Relaxed crystal structures

YZrAl3C4 (P63mc), relaxed in r2SCAN:
{"group": "P6_3mc", "cell": {"a": 3.399, "c": 22.752}, "sites": [["C", "2a", 0, 0, 0], ["Y", "2b", "1/3", "2/3", 0.0676], ["C", "2b", "1/3", "2/3", 0.6422], ["Al", "2a", 0, 0, 0.1697], ["C", "2a", 0, 0, 0.2586], ["Al", "2b", "1/3", "2/3", 0.7533], ["Al", "2a", 0, 0, 0.3457], ["C", "2b", "1/3", "2/3", 0.8788], ["Zr", "2b", "1/3", "2/3", 0.4452]]}

Y3BC3 (Cmcm), relaxed in r2SCAN:
{"group": "Cmcm", "cell": {"a": 5.138, "b": 5.18, "c": 15.952}, "sites": [["Y", "4c", 0, 0.0877, 0.25], ["Y", "8f", 0, 0.5829, 0.1025], ["B", "4a", 0, 0, 0], ["C", "8f", 0, 0.0942, 0.0859], ["C", "4c", 0, 0.5982, 0.25]]}

Y2ScBC3 (Cmcm), relaxed in r2SCAN:
{"group": "Cmcm", "cell": {"a": 5.018, "b": 5.065, "c": 15.649}, "sites": [["Sc", "4c", 0, 0.058, 0.25], ["Y", "8f", 0, 0.5622, 0.1047], ["B", "4a", 0, 0, 0], ["C", "8f", 0, 0.0685, 0.0904], ["C", "4c", 0, 0.5952, 0.25]]}
